Relaxed structures: amorphous SiO2/HfO2 with an oxide layer of 75% Ti and 25% Cs

Each slab has the added oxide between SiO2 below and HfO2 above. Learned potentials melted, quenched and relaxed it. DFT then relaxed only its middle, for up to 12 steps.

A slab (Cs2Hf24O109Si24Ti6), relaxed in r2SCAN:
165
Lattice="10.5 0 0 0 10.5 0 0 0 29" pbc="T T F"
O 6.418 1.572 5.101
O 6.151 4.342 5.127
O 4.098 6.416 5.102
O 1.29 6.825 5.146
O 9.166 7.465 5.246
O 8.534 3.008 5.274
O 7.341 9.453 5.407
O 0.769 2.7 5.673
Si 6.956 3.012 5.67
O 10.021 4.987 5.735
Si 5.498 5.743 5.734
O 6.619 6.899 5.678
O 4.811 10.078 5.666
Si 2.75 7.057 5.841
Si 6.309 0.128 5.86
Si 10.364 6.546 5.876
Si 7.791 7.989 5.96
O 2.642 0.963 6.131
Si 9.867 3.431 6.081
O 2.774 8.665 6.072
Si 3.431 10.082 6.494
Si 2.055 2.389 6.629
O 3.116 3.634 6.649
O 5.06 5.32 7.24
O 2.64 6.227 7.234
O 6.863 2.955 7.303
O 6.517 0.387 7.445
O 10.346 6.828 7.487
Si 3.524 4.917 7.593
O 8.091 8.083 7.568
O 9.66 3.035 7.656
O 3.594 10.123 8.101
O 1.585 2.335 8.187
Si 6.589 1.735 8.33
Si 9.029 7.041 8.407
O 8.13 5.674 8.581
Si 0.059 2.322 8.818
O 5.206 2.076 9.104
O 10.261 0.743 9.244
O 3.402 4.609 9.152
O 7.698 1.519 9.47
Si 3.381 9.865 9.652
O 9.54 7.519 9.832
O 1.805 9.84 9.818
O 5.929 4.853 10.015
Si 7.254 5.779 10.017
O 3.919 8.382 10.056
O 10.351 3.14 10.204
O 6.783 7.34 10.253
Si 4.372 4.689 10.433
Si 0.545 0.025 10.498
O 1.601 7.164 10.506
O 3.938 0.51 10.665
Si 4.838 1.857 10.672
Si 7.568 0.969 10.996
Si 0.147 7.678 10.99
O 7.439 9.845 11.017
Si 3.097 7.416 11.076
O 4.184 3.258 11.211
O 8.128 5.378 11.344
O 3.86 5.98 11.298
O 10.46 9.258 11.355
Si 6.958 8.378 11.503
O 0.866 1.185 11.569
O 6.161 1.57 11.567
Si 10.243 2.429 11.701
O 8.832 1.525 11.798
O 10.288 6.691 12.23
O 5.61 8.471 12.389
O 8.012 7.73 12.541
O 2.891 8.189 12.495
Si 8.742 6.276 12.567
O 10.495 3.268 12.974
Ti 4.29 8.723 13.575
Cs 1.891 5.087 13.756
O 8.639 5.624 14.026
O 4.468 10.434 14.091
Cs 0.559 0.63 14.552
O 4.11 7.552 14.938
Ti 4.92 1.265 15.319
O 6.395 2.453 15.319
O 3.354 2.098 15.541
O 6.364 5.61 15.78
Ti 8.102 5.843 15.764
O 8.328 7.675 16.053
O 8.272 0.643 16.343
Hf 4.693 6.409 16.43
O 3.563 4.819 16.461
Ti 7.684 2.409 16.567
O 0.829 4.209 16.551
O 5.459 0.35 16.744
O 8.586 4.192 16.667
Hf 7.532 9.309 16.93
Hf 2.523 3.224 16.999
O 5.898 7.949 17.214
O 1.183 1.497 17.369
O 6.833 2.317 18.176
Hf 10.327 4.476 18.189
O 3.915 2.419 18.401
O 4.088 6.719 18.435
O 8.937 9.215 18.374
O 9.117 6.237 18.489
O 9.507 2.557 18.602
O 0.962 9.65 18.707
O 4.013 9.704 18.737
O 6.532 9.767 18.722
Ti 0.311 1.001 18.773
Hf 5.323 0.96 18.823
O 1.169 6.159 18.764
O 1.585 3.628 18.989
Ti 5.238 8.201 18.977
Hf 0.019 7.847 19.061
O 6.872 4.397 19.925
Hf 7.987 2.714 20.021
Hf 2.828 6.323 20.009
O 6.712 7.677 20.02
O 1.562 1.116 20.142
Hf 2.919 2.735 20.134
Hf 7.931 5.997 20.145
Hf 2.562 9.743 20.122
Hf 7.972 9.756 20.165
O 6.775 1.055 20.353
O 1.556 7.959 20.427
O 9.332 0.762 20.465
O 9.371 4.444 20.545
O 4.075 0.973 20.583
O 3.733 4.55 20.577
O 4.05 7.97 20.591
O 9.285 7.976 20.623
O 2.877 2.702 22.228
O 8.126 2.702 22.231
O 2.877 6.204 22.228
O 8.126 6.203 22.23
O 2.877 9.702 22.228
O 8.127 9.7 22.23
O 0.154 2.699 22.43
O 5.405 2.701 22.426
O 0.154 6.198 22.428
O 5.405 6.2 22.425
O 0.155 9.699 22.427
O 5.405 9.701 22.424
Hf 9.544 0.947 22.715
Hf 4.294 0.952 22.712
Hf 9.542 4.448 22.716
Hf 4.293 4.452 22.711
Hf 9.542 7.948 22.715
Hf 4.293 7.951 22.71
Hf 1.63 2.698 23.815
Hf 6.879 2.7 23.816
Hf 1.63 6.198 23.815
Hf 6.879 6.2 23.816
Hf 1.631 9.697 23.814
Hf 6.878 9.7 23.814
O 0.485 0.947 24.241
O 8.176 0.949 24.188
O 2.927 0.95 24.184
O 5.734 0.951 24.237
O 0.484 4.449 24.243
O 2.925 4.45 24.183
O 5.734 4.452 24.239
O 8.175 4.452 24.189
O 0.486 7.948 24.24
O 2.926 7.951 24.186
O 5.734 7.951 24.237
O 8.175 7.951 24.19

A slab (Cs2Hf24O109Si24Ti6), relaxed in r2SCAN:
165
Lattice="10.5 0 0 0 10.5 0 0 0 29" pbc="T T F"
O 2.559 4.74 5.009
O 4.433 6.752 5.022
O 5.259 4.156 5.078
O 10.474 4.151 5.346
Si 4.066 5.213 5.456
O 2.59 8.597 5.455
O 5.133 9.379 5.518
O 5.955 1.586 5.563
O 10.284 9.016 5.733
O 7.864 3.404 5.756
Si 6.244 3.152 5.943
Si 4.122 8.143 5.861
Si 1.242 4.993 5.96
O 0.971 6.608 5.992
O 7.634 10.082 6.019
Si 6.064 0.06 6.177
Si 1.165 8.214 6.163
Si 9.262 3.897 6.42
Si 8.955 9.348 6.659
O 3.843 5.244 7.055
O 9.126 5.378 7.062
O 8.441 7.936 7.233
O 5.896 3.523 7.489
O 1.379 4.453 7.512
O 4.256 7.725 7.46
O 9.848 2.943 7.635
O 5.434 0.229 7.676
O 1.408 8.662 7.696
O 6.817 6.023 7.836
Si 8.358 6.497 7.912
O 9.446 10.3 7.873
Si 3.867 6.323 8.249
Si 6.134 4.733 8.55
Si 0.545 3.571 8.609
O 0.497 1.323 8.937
O 3.253 0.788 8.988
Si 4.869 0.644 9.129
Si 1.526 7.893 9.115
Si 9.543 0.614 9.239
O 2.706 6.792 9.23
O 0.242 6.976 9.204
O 4.857 5.478 9.253
O 5.503 2.081 9.431
O 8.253 1.571 9.507
O 1.927 3.095 9.489
O 8.474 6.393 9.53
Si 1.961 1.489 9.649
O 7.046 3.993 9.736
O 10.287 4.433 9.759
Si 6.955 2.404 10.089
Si 9.902 5.97 10.145
O 1.655 8.9 10.354
O 5.345 10.308 10.466
O 9.876 10.218 10.553
O 1.729 0.874 11.116
Si 0.846 9.986 11.256
O 6.7 1.857 11.607
O 10.083 6.236 11.687
Si 5.874 0.461 11.916
Cs 2.31 3.865 12.57
O 6.87 9.934 12.665
O 4.552 0.701 12.824
O 0.774 9.604 12.789
Ti 9.609 5.993 13.489
O 9.939 1.716 13.557
Cs 4.668 7.594 13.836
O 2.196 1.222 13.93
O 10.278 4.306 13.887
O 7.976 6.431 14.046
Ti 0.488 0.341 14.151
Si 7.458 10.062 14.225
Si 3.787 1.051 14.252
O 7.912 3.404 14.369
O 9.047 9.717 14.422
Si 9.49 3.011 14.466
O 10.342 7.144 14.56
O 6.939 0.977 14.749
O 4.567 2.376 14.861
O 6.861 8.835 15.096
O 3.873 10.35 15.343
Ti 6.57 2.663 15.357
Hf 8.582 7.805 15.46
O 0.764 10.371 15.889
O 9.92 2.644 15.967
O 5.552 4.435 15.958
O 2.283 3.039 16.205
O 4.65 6.74 16.705
Ti 3.92 3.346 16.768
O 7.272 6.66 16.831
Si 5.905 5.711 16.901
O 7.145 2.561 17.007
Ti 3.443 0.199 17.139
O 9.816 8.155 17.074
O 0.732 5.192 17.262
Hf 0.644 3.303 17.38
O 1.948 8.306 17.417
Ti 0.475 9.638 17.522
O 4.2 1.734 17.651
O 1.917 0.41 18.245
O 3.714 4.388 18.188
Hf 3.767 7.598 18.234
O 4.266 9.553 18.176
O 9.545 0.273 18.339
O 6.55 0.298 18.375
Hf 0.545 6.839 18.372
O 6.122 5.25 18.464
Hf 7.938 1.672 18.643
O 9.584 3.095 18.739
O 9.185 6.036 18.82
Hf 7.368 6.916 19.046
O 1.662 2.991 19.213
O 2.395 6.53 19.186
O 5.496 7.84 19.37
O 0.278 8.591 19.421
O 7.89 8.622 19.863
Hf 5.947 9.817 19.914
Hf 2.508 1.331 20.012
O 7.374 3.153 19.955
Hf 2.562 4.651 20.039
Hf 9.184 4.472 20.113
Hf 5.588 4.108 20.191
Hf 9.522 9.861 20.194
O 3.949 2.981 20.402
O 0.577 5.317 20.474
O 4.228 0.331 20.554
O 7.763 0.551 20.581
O 7.504 5.659 20.633
O 0.693 0.635 20.664
O 4.293 5.599 20.655
O 9.424 4.431 22.249
O 2.422 4.431 22.25
O 5.923 4.431 22.25
O 2.424 9.68 22.252
O 5.922 9.68 22.252
O 9.425 9.68 22.252
O 2.423 1.705 22.444
O 5.923 1.706 22.446
O 9.421 1.706 22.444
O 2.422 6.957 22.442
O 5.923 6.957 22.445
O 9.422 6.956 22.444
Hf 0.671 0.591 22.734
Hf 4.172 0.591 22.735
Hf 7.672 0.591 22.735
Hf 0.672 5.841 22.732
Hf 4.172 5.842 22.733
Hf 7.672 5.842 22.733
Hf 2.423 3.177 23.833
Hf 5.923 3.177 23.834
Hf 9.423 3.178 23.833
Hf 2.423 8.427 23.834
Hf 5.924 8.427 23.835
Hf 9.424 8.427 23.835
O 0.672 4.471 24.207
O 4.172 4.471 24.207
O 7.674 4.471 24.206
O 0.673 9.721 24.209
O 4.173 9.721 24.21
O 7.672 9.72 24.209
O 0.672 2.03 24.256
O 4.173 2.03 24.259
O 7.672 2.029 24.262
O 0.673 7.279 24.258
O 4.172 7.279 24.259
O 7.673 7.279 24.261

A slab (Cs2Hf24O109Si24Ti6), relaxed in r2SCAN:
165
Lattice="10.5 0 0 0 10.5 0 0 0 29" pbc="T T F"
O 8.712 0.802 5.113
O 0.924 1.578 5.227
O 3.571 0.845 5.28
O 3.072 6.178 5.268
O 9.361 3.34 5.355
O 2.744 3.464 5.368
O 6.132 10.405 5.511
O 8.337 8.736 5.554
Si 9.87 1.815 5.692
O 0.664 5.128 5.676
O 4.128 8.732 5.738
Si 2.43 1.911 5.796
O 8.807 6.131 5.764
Si 2.249 4.91 5.917
Si 7.721 10.218 5.856
Si 4.583 10.281 6.037
Si 9.651 4.77 6.098
Si 3.612 7.319 6.325
Si 8.448 7.494 6.594
O 4.711 6.505 7.203
O 9.931 1.533 7.296
O 7.008 7.413 7.288
O 2.352 7.602 7.334
O 2.51 1.845 7.424
O 2.392 4.998 7.542
O 7.852 10.403 7.469
O 4.439 0.126 7.64
O 9.295 4.494 7.671
O 9.434 7.773 7.872
O 7.606 2.42 7.965
Si 8.604 1.15 8.149
O 6.715 4.896 8.053
Si 6.062 6.389 8.063
Si 3.667 1.329 8.442
Si 7.96 3.932 8.423
Si 2.115 6.365 8.373
O 4.771 2.489 8.818
O 0.682 6.455 9.088
Si 9.92 7.412 9.38
O 8.874 0.66 9.644
O 3.096 6.644 9.612
O 5.731 6.936 9.573
O 3.182 0.546 9.791
O 8.448 3.9 9.936
O 10.227 8.859 10.084
Si 4.539 3.203 10.304
O 4.675 4.778 10.321
O 8.923 6.503 10.339
Si 4.443 6.354 10.41
O 0.749 0.902 10.457
O 2.947 2.864 10.626
Si 9.968 10.397 10.572
Si 2.248 1.375 10.849
Si 8.923 4.991 11.04
O 5.735 2.755 11.322
O 10.448 4.683 11.509
Cs 5.818 9.957 11.591
O 4.336 6.976 11.89
O 7.698 4.702 12.117
O 9.312 10.323 12.054
O 8.049 2.073 12.244
O 2.384 1.157 12.42
Si 6.931 3.24 12.397
O 1.951 6.142 12.623
Si 0.892 4.908 12.846
O 2.781 8.845 12.949
Si 3.119 7.245 13.021
Si 9.005 1.071 13.101
O 10.424 1.759 13.347
O 1.696 3.539 13.335
Si 1.505 1.917 13.619
O 6.3 3.22 13.863
O 10.282 5.207 13.967
O 4.792 0.551 14.341
O 8.25 0.617 14.43
O 3.72 7.138 14.504
Hf 3.154 9.876 14.684
O 2.006 1.012 14.842
Ti 5.349 2.119 15.065
Cs 7.831 7.043 15.18
O 3.838 3.062 15.4
Ti 0.388 4.609 15.633
O 2.1 5.357 15.595
O 1.906 8.764 15.895
O 0.207 2.863 16.148
O 4.348 8.993 16.219
Ti 8.436 0.176 16.289
O 9.712 9.463 16.288
Ti 3.34 7.409 16.391
Ti 3.292 4.351 16.533
O 4.477 5.755 16.615
O 10.012 5.751 16.587
O 6.086 1.989 16.69
O 6.972 9.851 16.776
Hf 0.742 9.037 17.569
O 9.065 1.07 17.842
O 1.86 7.173 17.786
O 1.368 0.503 17.91
O 1.715 4.169 17.875
O 6.787 7.412 18.047
Hf 0.293 2.307 18.119
Hf 5.522 9.242 18.119
O 4.197 3.805 18.188
O 6.65 4.072 18.25
O 4.27 7.576 18.213
O 4.496 0.599 18.279
O 9.634 4.024 18.434
O 9.823 7.655 18.361
Ti 5.511 2.37 18.494
Hf 0.243 5.8 18.526
Hf 5.625 5.796 18.545
O 1.77 9.171 19.478
O 6.99 9.483 19.519
Hf 2.885 0.482 19.575
O 6.924 2.064 19.628
Hf 8.209 7.652 19.623
Hf 8.342 0.515 19.744
O 1.734 2.274 19.674
Hf 2.839 3.973 19.72
Hf 8.115 4.018 19.699
Hf 2.885 7.52 19.717
O 1.737 5.763 19.961
O 7.06 5.847 19.976
O 4.258 2.315 20.142
O 4.285 5.737 20.087
O 9.483 5.84 20.146
O 4.225 9.264 20.113
O 9.508 2.216 20.153
O 9.445 9.379 20.182
O 3.074 0.546 21.8
O 8.327 0.541 21.798
O 3.075 4.034 21.791
O 8.329 4.052 21.79
O 3.08 7.523 21.797
O 8.332 7.551 21.789
O 0.353 0.542 22.005
O 5.599 0.544 21.994
O 0.352 4.045 21.992
O 5.604 4.043 21.978
O 0.359 7.546 21.989
O 5.605 7.539 21.98
Hf 4.483 2.295 22.28
Hf 9.74 2.295 22.283
Hf 4.484 5.789 22.274
Hf 9.74 5.798 22.276
Hf 4.491 9.289 22.278
Hf 9.74 9.293 22.288
Hf 1.825 0.541 23.388
Hf 7.071 0.545 23.379
Hf 1.824 4.041 23.379
Hf 7.068 4.047 23.371
Hf 1.823 7.537 23.381
Hf 7.073 7.543 23.371
O 8.36 2.301 23.745
O 8.36 5.802 23.741
O 3.115 9.285 23.745
O 0.673 2.296 23.813
O 3.114 2.294 23.757
O 5.921 2.3 23.804
O 0.67 5.795 23.809
O 3.113 5.78 23.751
O 5.919 5.794 23.8
O 0.675 9.287 23.818
O 5.924 9.29 23.802
O 8.363 9.294 23.754

A slab (Cs2Hf24O109Si24Ti6), relaxed in r2SCAN:
165
Lattice="10.5 0 0 0 10.5 0 0 0 29" pbc="T T F"
O 4.519 5.859 5.013
O 4.384 8.617 5.114
O 6.736 7.377 5.152
O 4.951 3.143 5.347
O 5.227 0.574 5.549
O 8.844 5.83 5.49
Si 5.155 7.275 5.536
O 8.979 3.137 5.689
O 2.621 10.382 5.802
O 0.638 4.596 5.946
Si 4.517 4.554 6.004
Si 4.161 9.939 6.021
Si 8.043 7.101 6.087
O 9.036 8.365 6.149
O 8.569 0.456 6.195
Si 9.541 4.578 6.206
O 1.422 2.11 6.257
Si 5.426 1.963 6.364
Si 8.461 1.982 6.711
O 3.075 4.313 6.697
Si 1.598 0.597 6.837
Si 1.624 3.633 6.811
O 6.899 2.22 6.93
Si 9.264 9.726 6.985
O 0.322 10.137 7.03
O 5.689 4.797 7.111
O 5.017 7.252 7.162
O 7.51 6.721 7.584
O 4.508 1.939 7.718
O 4.37 9.854 7.66
O 9.303 4.631 7.839
Si 6.006 6.187 7.883
O 9.339 2.092 8.092
O 2.257 0.732 8.316
O 1.1 3.578 8.364
Si 3.866 0.668 8.502
O 8.564 9.489 8.452
Si 10.008 3.449 8.724
O 5.839 5.919 9.469
O 4.188 0.893 10.037
Si 8.986 9.406 10.007
O 9.758 3.472 10.307
O 9.766 8.043 10.438
O 9.984 0.107 10.516
O 7.118 3.749 10.596
O 8.202 6.029 10.577
Si 6.743 5.347 10.686
O 7.643 9.505 10.961
Si 8.487 3.264 11.311
Ti 4.107 2.054 11.455
O 4.45 3.86 11.546
Si 9.172 6.94 11.471
O 8.342 1.71 11.727
Si 9.614 0.726 11.966
O 6.129 5.647 12.147
O 2.491 2.226 12.174
O 10.328 6.084 12.208
O 5.009 0.966 12.517
O 8.251 7.64 12.629
Si 7.807 9.186 12.572
O 8.811 4.026 12.702
O 0.214 1.494 12.804
Si 4.807 4.899 12.758
O 3.776 6.147 13.02
O 9.159 10.04 13.013
Si 10.039 4.92 13.318
Si 1.43 2.418 13.361
O 0.82 3.928 13.506
O 6.631 9.682 13.529
Si 5.18 10.456 13.774
O 4.107 9.262 13.905
O 5.05 3.984 14.093
O 1.647 8.104 14.061
Ti 3.448 7.441 14.255
O 9.51 5.541 14.695
O 1.958 1.879 14.769
O 5.34 1.076 14.979
Ti 0.29 8.701 15.039
Cs 9.039 1.83 15.258
O 8.957 8.111 15.29
O 4.913 7.14 15.402
O 2.514 6.11 15.457
Ti 5.192 2.892 15.597
O 0.748 10.233 15.806
Ti 8.995 6.553 16.197
O 6.799 3.082 16.402
Hf 2.373 0.86 16.48
O 7.153 6.2 16.507
O 0.507 7.578 16.518
Si 5.511 6.262 16.616
O 3.721 2.504 16.711
Cs 6.824 9.522 16.709
O 4.777 4.824 16.847
O 3.778 9.917 16.771
Ti 1.536 5.95 16.851
O 10.443 4.952 16.992
O 5.111 7.22 17.99
O 1.511 1.913 18.067
O 9.166 7.237 18.122
O 9.205 10.042 18.162
O 9.06 2.183 18.257
O 2.125 4.573 18.252
O 2.147 7.21 18.272
O 1.806 9.87 18.305
O 5.526 2.079 18.43
Hf 7.277 3.228 18.401
Hf 3.541 8.78 18.357
Hf 4.057 3.624 18.545
Hf 0.077 8.781 18.531
Hf 0.13 3.603 18.613
O 8.672 4.579 18.934
O 5.945 4.594 19.107
O 3.89 10.244 19.694
Hf 8.935 0.757 19.781
Hf 1.857 0.896 19.846
O 7.127 10.273 19.802
Hf 2.073 6.039 19.932
Hf 5.415 6.349 19.892
Hf 9.063 6.272 19.856
Hf 5.549 0.88 19.984
O 0.327 5.034 20.054
O 3.775 5.043 20.086
O 3.588 2.313 20.218
O 0.195 10.228 20.181
O 0.301 2.316 20.319
O 7.293 2.298 20.323
O 7.234 7.142 20.306
O 0.221 7.572 20.259
O 3.747 7.602 20.294
O 1.989 1.141 21.997
O 5.481 1.139 21.998
O 8.976 1.139 21.999
O 1.986 6.397 21.972
O 5.479 6.393 21.976
O 8.977 6.394 21.973
O 1.986 3.668 22.182
O 5.481 3.666 22.192
O 8.982 3.665 22.187
O 1.988 8.924 22.17
O 5.49 8.922 22.173
O 8.986 8.923 22.171
Hf 3.733 2.55 22.484
Hf 0.234 2.553 22.479
Hf 7.231 2.551 22.485
Hf 0.236 7.808 22.45
Hf 3.737 7.805 22.452
Hf 7.236 7.804 22.454
Hf 1.985 5.146 23.561
Hf 5.481 5.146 23.568
Hf 8.983 5.146 23.563
Hf 1.989 10.384 23.574
Hf 5.488 10.383 23.577
Hf 8.986 10.383 23.576
O 0.235 1.179 23.949
O 0.232 6.438 23.922
O 3.731 6.437 23.929
O 7.23 6.438 23.931
O 3.735 1.178 23.958
O 7.23 1.18 23.959
O 0.235 3.998 23.997
O 3.73 3.995 24.004
O 7.233 3.998 24.003
O 0.237 9.235 23.988
O 3.739 9.234 23.988
O 7.24 9.235 23.993

A slab (Cs2Hf24O109Si24Ti6), relaxed in r2SCAN:
165
Lattice="10.5 0 0 0 10.5 0 0 0 29" pbc="T T F"
O 7.79 6.24 5.226
O 10.41 6.859 5.217
O 4.939 6.402 5.278
O 6.233 4.165 5.452
O 9.533 4.225 5.557
O 2.525 7.428 5.601
O 0.733 9.463 5.588
O 2.498 0.951 5.767
O 7.831 2.153 5.848
Si 6.339 5.727 5.782
Si 9.263 5.832 5.809
O 10.414 1.648 5.873
Si 0.988 7.881 5.937
O 5.089 1.95 6.011
Si 1.001 0.464 6.215
Si 6.422 2.822 6.319
Si 9.294 2.764 6.282
Si 3.802 6.824 6.394
Si 3.625 1.691 6.678
O 2.949 3.075 7.165
O 3.467 5.588 7.427
O 6.349 5.993 7.388
O 9.305 6.053 7.433
O 4.55 7.909 7.359
O 0.857 7.606 7.539
O 0.977 0.293 7.82
O 1.061 4.887 7.776
O 3.947 0.714 7.912
O 9.174 3.035 7.906
O 6.599 3.22 7.906
O 7.126 8.416 7.863
Si 2.572 4.368 8.039
Si 5.906 7.375 8.094
Si 0.24 6.236 8.169
O 9.079 9.995 8.552
O 6.504 0.295 8.656
Si 7.905 3.385 8.883
Si 7.565 9.588 8.882
Si 0.086 10.192 9.082
Si 4.994 0.653 9.176
O 2.57 4.099 9.607
O 5.687 7.16 9.644
O 8.275 4.77 9.706
O 10.476 6.278 9.739
O 0.774 8.853 9.666
O 4.766 2.052 10.028
O 7.841 2.331 10.139
O 3.112 7.733 10.054
O 4.813 10.059 10.361
O 10.335 0.493 10.486
O 7.459 9.219 10.486
Si 9.573 5.218 10.599
O 1.921 1.94 10.747
Si 4.477 7.145 10.691
Si 1.629 3.523 10.783
O 0.055 3.898 10.78
Si 1.863 8.443 10.771
O 4.215 5.603 10.981
O 2.337 9.818 11.457
Ti 6.062 9.458 11.645
Si 4.841 2.056 11.661
Si 7.72 2.21 11.763
Si 2.219 0.839 11.908
O 6.288 1.379 11.995
O 9.336 6.028 11.985
O 1.333 7.453 11.952
O 5.023 7.966 11.978
Si 10.052 0.246 12.071
O 2.263 4.143 12.152
O 4.822 3.533 12.282
Si 3.779 4.756 12.257
O 8.806 1.199 12.429
O 3.677 1.249 12.475
O 7.721 3.61 12.518
O 9.842 9.23 12.618
O 0.885 0.888 12.87
Ti 10.271 7.387 12.87
O 6.597 9.686 13.363
O 3.792 5.722 13.509
Ti 7.366 4.35 14.274
O 0.198 6.81 14.494
O 7.483 6.115 14.842
Ti 3.618 6.972 14.804
Cs 0.917 3.564 14.93
O 5.867 3.817 15.072
O 4.003 10.344 15.148
O 2.353 8.303 15.208
Hf 5.879 9.777 15.161
O 5.182 7.712 15.287
O 8.318 3.308 15.358
Cs 9.63 0.278 15.695
O 2.966 5.882 16.044
O 6.575 0.931 16.14
Hf 1.032 7.15 16.421
Ti 3.076 9.649 16.544
Hf 6.707 6.817 16.575
O 7.106 8.866 16.58
Hf 6.7 3.05 16.764
O 1.942 0.395 17.141
O 7.298 4.981 17.249
O 9.929 8.02 17.165
O 4.755 3.769 17.616
O 4.646 9.535 17.647
O 2.071 8.335 17.736
O 5 6.72 17.834
O 1.395 5.833 17.944
O 8.481 2.982 18.06
Hf 3.479 5.364 18.122
Hf 6.636 10.436 18.053
O 7.564 7.023 18.531
O 8.53 10.389 18.48
O 6.257 1.784 18.584
Hf 8.958 8.417 18.88
Hf 8.282 5.137 19.027
Hf 1.745 0.305 19.162
O 0.179 1.478 19.28
Hf 4.663 8.18 19.304
O 3.314 1.424 19.379
Hf 4.698 2.761 19.418
Hf 1.323 7.38 19.52
Ti 9.186 2.357 19.561
O 9.928 6.683 19.57
O 3.254 6.722 19.658
O 0.218 9.228 19.715
O 6.42 9.245 19.719
O 3.345 4.198 19.78
O 9.88 4.027 19.854
O 6.739 4.283 19.889
O 3.078 9.308 19.893
O 1.472 2.814 21.477
O 4.97 2.813 21.477
O 8.471 2.813 21.478
O 1.469 8.064 21.478
O 4.971 8.064 21.48
O 8.471 8.064 21.48
O 1.472 0.089 21.673
O 4.974 0.088 21.672
O 8.471 0.088 21.677
O 1.474 5.339 21.67
O 4.971 5.338 21.673
O 8.472 5.337 21.676
Hf 3.222 4.224 21.962
Hf 6.72 4.225 21.961
Hf 10.223 4.225 21.961
Hf 3.221 9.476 21.962
Hf 6.721 9.474 21.966
Hf 10.222 9.474 21.964
Hf 1.473 1.561 23.06
Hf 4.972 1.559 23.06
Hf 8.472 1.56 23.062
Hf 1.473 6.809 23.06
Hf 4.971 6.809 23.062
Hf 8.473 6.809 23.062
O 3.221 2.853 23.433
O 6.718 2.852 23.432
O 10.222 2.851 23.431
O 3.218 8.103 23.432
O 6.721 8.102 23.438
O 10.222 8.099 23.435
O 3.223 0.413 23.486
O 6.721 0.412 23.491
O 10.222 0.412 23.487
O 3.222 5.662 23.489
O 6.72 5.663 23.486
O 10.225 5.66 23.486
